Relaxed surfaces of MgZn2 (Fd-3m)

Miller indices refer to the conventional cell with roughly a = 7.3 Å. A slab's termination, or an adsorbate's site, needn't be the most stable one. Unless it was free, the lattice is the bulk crystal's, which may come from another functional.

A (111) slab (8 Mg and 16 Zn atoms), relaxed in r2SCAN with the first 12 atoms held:
24
Lattice="5.1488 0 0 -2.5744 4.459 0 0 0 29.5594" pbc="T T F"
Mg -1.287 3.716 11.364
Zn 3.862 0.743 11.889
Mg 1.287 2.23 12.415
Zn 0 0 13.991
Zn 2.574 0 13.991
Zn -1.287 2.23 13.991
Mg 1.287 2.23 15.568
Zn -1.287 3.716 16.093
Mg 3.862 0.743 16.619
Zn 1.287 0.743 18.195
Zn 0 2.973 18.195
Zn 2.574 2.973 18.195
Mg 3.862 0.743 7.236
Zn 1.287 2.23 7.515
Mg -1.287 3.716 8.142
Zn 0.009 1.492 9.768
Zn 2.565 1.492 9.768
Zn 1.287 3.705 9.768
Mg 3.862 0.743 19.766
Zn 1.287 2.23 20.308
Mg -1.287 3.716 20.981
Zn -0.009 1.481 22.481
Zn 2.584 1.481 22.481
Zn 1.287 3.726 22.481

A (111) slab (16 Mg and 32 Zn atoms), relaxed in r2SCAN with the first 26 atoms held:
48
Lattice="5.1488 0 0 0 8.918 0 0 0 31.1359" pbc="T T F"
Mg 1.287 3.716 11.364
Mg 3.862 8.175 11.364
Zn 1.287 0.743 11.889
Zn 3.862 5.202 11.889
Mg 3.862 2.23 12.415
Mg 1.287 6.689 12.415
Zn 0 0 13.991
Zn 2.574 0 13.991
Zn 1.287 2.23 13.991
Zn 0 4.459 13.991
Zn 2.574 4.459 13.991
Zn 3.862 6.689 13.991
Mg 3.862 2.23 15.568
Mg 1.287 6.689 15.568
Zn 1.287 3.716 16.093
Zn 3.862 8.175 16.093
Mg 1.287 0.743 16.619
Mg 3.862 5.202 16.619
Zn 3.862 0.743 18.195
Zn 0 2.973 18.195
Zn 2.574 2.973 18.195
Zn 1.287 5.202 18.195
Zn 0 7.432 18.195
Zn 2.574 7.432 18.195
Mg 1.287 0.743 19.772
Mg 3.862 5.202 19.772
Mg 1.287 0.75 7.227
Zn 3.862 2.079 7.585
Zn 1.287 6.87 7.584
Mg 1.287 3.75 8.145
Mg 3.862 8.094 8.142
Zn 3.862 3.707 9.703
Zn 2.577 5.932 9.684
Zn 5.146 5.932 9.684
Zn 2.582 1.475 9.794
Zn 5.141 1.475 9.794
Zn 1.287 8.162 9.854
Zn 3.862 2.232 20.305
Zn 1.287 6.682 20.315
Mg 3.862 8.176 20.748
Mg 1.287 3.711 21.073
Zn 3.862 3.731 22.448
Zn 0 1.484 22.477
Zn 2.575 1.484 22.477
Zn 2.596 5.946 22.47
Zn 5.127 5.946 22.47
Zn 1.287 8.189 22.502
Mg 3.862 8.188 23.671

A (100) slab (16 Mg and 32 Zn atoms), relaxed in r2SCAN:
48
Lattice="7.2815 0 0 0 7.2815 0 0 0 28.883" pbc="T T F"
Mg 6.371 0.91 7.385
Zn 3.698 0.13 8.051
Zn 1.763 1.69 8.051
Zn 7.151 3.583 8.051
Zn 5.592 5.518 8.051
Mg 4.435 2.846 8.848
Mg 1.026 6.256 8.848
Zn 1.811 3.631 9.784
Zn 3.65 5.47 9.784
Zn 5.464 0.003 9.978
Zn 7.278 1.817 9.978
Mg 2.731 0.91 10.773
Mg 6.371 4.551 10.773
Zn 5.447 1.834 11.734
Zn 3.629 3.652 11.676
Zn 1.832 5.45 11.676
Zn 0.014 7.268 11.734
Mg 0.915 2.735 12.613
Mg 4.546 6.367 12.613
Zn 3.639 1.823 13.529
Zn 5.458 3.642 13.529
Zn 0.003 5.46 13.529
Zn 1.822 7.279 13.529
Mg 2.731 4.551 14.42
Mg 6.371 0.91 14.463
Zn 3.644 0.001 15.354
Zn 1.818 1.819 15.354
Zn 7.28 3.638 15.354
Zn 5.463 5.464 15.354
Mg 4.556 2.726 16.27
Mg 0.905 6.376 16.27
Zn 1.807 3.627 17.149
Zn 3.655 5.475 17.149
Zn 5.473 0.012 17.207
Zn 7.27 1.809 17.207
Mg 2.731 0.91 18.11
Mg 6.371 4.551 18.11
Zn 3.638 3.644 18.905
Zn 1.824 5.458 18.905
Zn 5.452 1.83 19.099
Zn 0.009 7.272 19.099
Mg 0.795 2.615 20.036
Mg 4.667 6.487 20.036
Zn 3.51 1.878 20.832
Zn 5.404 3.771 20.832
Zn 0.057 5.331 20.832
Zn 1.951 7.224 20.832
Mg 2.731 4.551 21.498

A (311) slab (20 Mg and 40 Zn atoms), relaxed in r2SCAN:
60
Lattice="5.1488 0 0 0 17.0767 0 0 0 25.2973" pbc="T T F"
Zn 3.862 3.515 7.417
Mg 1.287 7.449 8.022
Mg 3.862 15.868 8.036
Zn 3.862 5.818 8.114
Zn 1.287 14.224 8.137
Zn 2.591 1.519 8.199
Zn 5.132 1.519 8.199
Zn 0.048 10.129 8.189
Zn 2.527 10.129 8.189
Mg 1.287 4.225 8.415
Mg 3.862 12.76 8.356
Zn 3.862 8.126 9.195
Zn 1.287 16.649 9.199
Mg 1.287 12.029 10.097
Mg 3.862 3.492 10.268
Zn 2.584 6.194 10.414
Zn 5.14 6.194 10.414
Zn 3.862 10.438 10.4
Zn 0.014 14.738 10.425
Zn 2.561 14.738 10.425
Zn 1.287 1.887 10.47
Mg 3.862 0.373 10.724
Mg 1.287 8.926 10.71
Zn 1.287 4.258 11.549
Zn 3.862 12.796 11.482
Mg 3.862 8.14 12.339
Mg 1.287 16.695 12.399
Zn 1.287 6.598 12.649
Zn 0.002 10.869 12.611
Zn 2.573 10.869 12.611
Zn 3.862 15.136 12.649
Zn 0.002 2.326 12.686
Zn 2.573 2.326 12.686
Mg 1.287 13.577 12.899
Mg 3.862 5.055 12.958
Zn 1.287 8.937 13.748
Zn 3.862 0.4 13.815
Mg 1.287 4.27 14.588
Mg 3.862 12.823 14.573
Zn 1.287 11.309 14.827
Zn 3.862 2.758 14.897
Zn 2.584 7.002 14.883
Zn 5.14 7.002 14.883
Zn 0.014 15.534 14.872
Zn 2.561 15.534 14.872
Mg 3.862 9.704 15.03
Mg 1.287 1.166 15.2
Zn 3.862 5.07 16.103
Zn 1.287 13.623 16.098
Mg 3.862 0.436 16.941
Mg 1.287 8.97 16.882
Zn 0.048 3.067 17.108
Zn 2.527 3.067 17.108
Zn 2.591 11.677 17.098
Zn 5.132 11.677 17.098
Zn 3.862 7.378 17.183
Zn 1.287 16.048 17.16
Mg 1.287 5.747 17.275
Mg 3.862 14.404 17.261
Zn 3.862 9.68 17.88

A (110) slab (10 Mg and 20 Zn atoms), relaxed in r2SCAN:
30
Lattice="5.1488 0 0 0 7.2815 0 0 0 27.192" pbc="T T F"
Zn 3.862 1.598 7.329
Mg 1.287 0.993 8.302
Zn 2.581 3.633 8.325
Zn 5.142 3.633 8.325
Mg 3.862 6.31 8.28
Zn 1.287 5.487 9.488
Zn 3.862 1.945 9.881
Zn 0.007 7.28 10.899
Zn 2.568 7.28 10.899
Mg 1.287 2.753 10.993
Mg 3.862 4.608 10.96
Zn 1.287 5.486 12.248
Zn 3.862 1.774 12.356
Mg 1.287 0.892 13.596
Zn 0.01 3.666 13.596
Zn 2.565 3.666 13.596
Mg 3.862 6.363 13.596
Zn 3.862 1.774 14.836
Zn 1.287 5.486 14.945
Mg 1.287 2.753 16.199
Mg 3.862 4.608 16.232
Zn 0.007 7.28 16.293
Zn 2.568 7.28 16.293
Zn 3.862 1.945 17.311
Zn 1.287 5.487 17.704
Mg 1.287 0.993 18.89
Zn 2.581 3.633 18.867
Zn 5.142 3.633 18.867
Mg 3.862 6.31 18.912
Zn 3.862 1.598 19.863

A (211) slab (14 Mg and 28 Zn atoms), relaxed in r2SCAN with the first 14 atoms held:
42
Lattice="5.1488 0 0 0 12.612 0 0 0 24.7243" pbc="T T F"
Zn 0 10.51 10.876
Zn 2.574 10.51 10.876
Mg 1.287 0.525 11.619
Zn 3.862 2.102 11.619
Mg 1.287 3.678 11.619
Zn 1.287 8.408 11.619
Zn 0 6.306 12.362
Zn 2.574 6.306 12.362
Zn 3.862 4.204 13.105
Mg 3.862 8.933 13.105
Zn 1.287 10.51 13.105
Mg 3.862 12.086 13.105
Zn 0 2.102 13.849
Zn 2.574 2.102 13.849
Zn 1.287 1.892 7.114
Mg 3.862 0.554 7.224
Mg 3.862 3.66 7.239
Zn 2.621 6.305 7.883
Zn 5.102 6.305 7.883
Zn 1.287 4.176 8.511
Mg 1.287 8.905 8.526
Zn 3.862 10.508 8.483
Mg 1.287 12.01 8.599
Zn 0.016 2.107 9.411
Zn 2.559 2.107 9.411
Mg 3.862 4.752 10.136
Zn 1.287 6.301 10.101
Mg 3.862 7.93 10.052
Zn 3.862 12.607 10.124
Mg 1.287 4.741 14.512
Zn 3.862 6.312 14.594
Mg 1.287 7.96 14.77
Zn 1.287 12.595 14.778
Zn 2.602 10.497 15.417
Zn 5.121 10.497 15.417
Mg 3.862 0.509 15.991
Zn 3.862 8.434 16.146
Zn 1.287 2.157 16.159
Mg 3.862 3.714 16.18
Zn 2.579 6.352 16.899
Zn 5.144 6.352 16.899
Zn 1.287 4.275 17.329

A (331) slab (14 Mg and 28 Zn atoms), relaxed in r2SCAN with the first 18 atoms held:
42
Lattice="5.1488 0 0 2.5744 11.2216 0 0 0 26.8487" pbc="T T F"
Zn 2.574 1.772 11.336
Zn 5.149 1.772 11.336
Zn 6.436 7.383 11.336
Mg 6.436 10.336 11.963
Zn 3.862 3.839 12.171
Mg 3.862 8.564 12.38
Zn 1.287 0.295 13.007
Zn 2.574 5.906 13.007
Zn 5.149 5.906 13.007
Mg 1.287 3.248 13.633
Zn 6.436 7.973 13.842
Mg 3.862 1.477 14.051
Zn 3.862 4.43 14.677
Zn 2.574 10.04 14.677
Zn 5.149 10.04 14.677
Mg 3.862 7.383 15.304
Zn 1.287 0.886 15.512
Mg 1.287 5.611 15.721
Zn 3.859 2.539 7.353
Zn 2.551 4.713 7.914
Zn 5.17 4.712 7.912
Mg 1.285 2.123 8.519
Zn 6.436 6.774 8.77
Mg 3.86 0.277 8.99
Zn 2.56 8.89 9.582
Zn 5.16 8.89 9.582
Zn 3.864 3.367 9.758
Mg 3.861 6.309 10.088
Zn 3.86 10.943 10.312
Mg 1.288 4.451 10.713
Zn 2.566 2.951 16.395
Zn 5.161 2.954 16.395
Zn 6.438 8.626 16.513
Mg 3.861 0.335 17.022
Zn 3.862 5.077 17.051
Mg 3.862 9.729 17.465
Zn 2.576 7.116 18.132
Zn 5.149 7.115 18.128
Zn 1.284 1.41 18.171
Mg 1.288 4.471 18.729
Mg 3.864 2.681 19.023
Zn 3.862 5.38 19.578

A (210) slab (14 Mg and 28 Zn atoms), relaxed in r2SCAN with the first 16 atoms held:
42
Lattice="7.2815 0 0 -3.6408 8.141 0 0 0 25.7174" pbc="T T F"
Mg 2.731 6.106 10.823
Zn 5.461 0.814 11.23
Zn 0 4.885 11.23
Mg 4.551 3.663 11.638
Zn 0 2.442 12.045
Zn -1.82 6.513 12.045
Mg 2.731 1.221 12.452
Zn 0 0 12.859
Zn 1.82 4.07 12.859
Mg 0.91 6.92 13.266
Zn 5.461 1.628 13.673
Zn 3.641 5.699 13.673
Mg -0.91 4.478 14.08
Zn 3.641 3.256 14.487
Zn -1.82 7.327 14.487
Mg 0.91 2.035 14.894
Zn -1.62 5.084 7.258
Mg -0.935 7.748 7.623
Zn 1.695 2.3 7.993
Zn 3.653 6.528 7.974
Mg 1.008 5.223 8.205
Zn 3.661 4.027 8.601
Zn 1.862 8.018 8.736
Mg -0.957 2.832 8.995
Zn 3.708 1.587 9.429
Zn -1.876 5.651 9.71
Mg 0.869 0.41 9.989
Zn 1.863 3.244 10.388
Zn -0.012 7.318 10.405
Zn 3.63 0.822 15.348
Zn 1.799 4.906 15.256
Mg 2.723 7.725 15.594
Zn -0.025 6.47 16.219
Zn 5.385 2.533 16.276
Mg 4.608 5.317 16.652
Zn 0.027 4.023 16.98
Zn 1.849 0.013 17.055
Mg 2.611 2.854 17.318
Zn -0.036 1.602 17.684
Zn 1.887 5.605 17.771
Mg 4.614 0.303 18.016
Zn 3.476 7.345 18.307
